Relaxed surfaces of AlN (Fm-3m)

Miller indices refer to the conventional cell with roughly a = 4.0 Å. A slab's termination, or an adsorbate's site, needn't be the most stable one. Unless it was free, the lattice is the bulk crystal's, which may come from another functional.

A (100) slab (8 Al and 8 N atoms), relaxed in r2SCAN:
16
Lattice="2.8552 0 0 0 2.8552 0 0 0 28.0526" pbc="T T F"
N 1.428 1.428 6.921
Al 0 0 6.992
N 0 0 8.984
Al 1.428 1.428 8.972
Al 0 0 10.999
N 1.428 1.428 10.997
N 0 0 13.017
Al 1.428 1.428 13.017
Al 0 0 15.036
N 1.428 1.428 15.036
N 0 0 17.056
Al 1.428 1.428 17.053
Al 0 0 19.08
N 1.428 1.428 19.069
N 0 0 21.131
Al 1.428 1.428 21.061
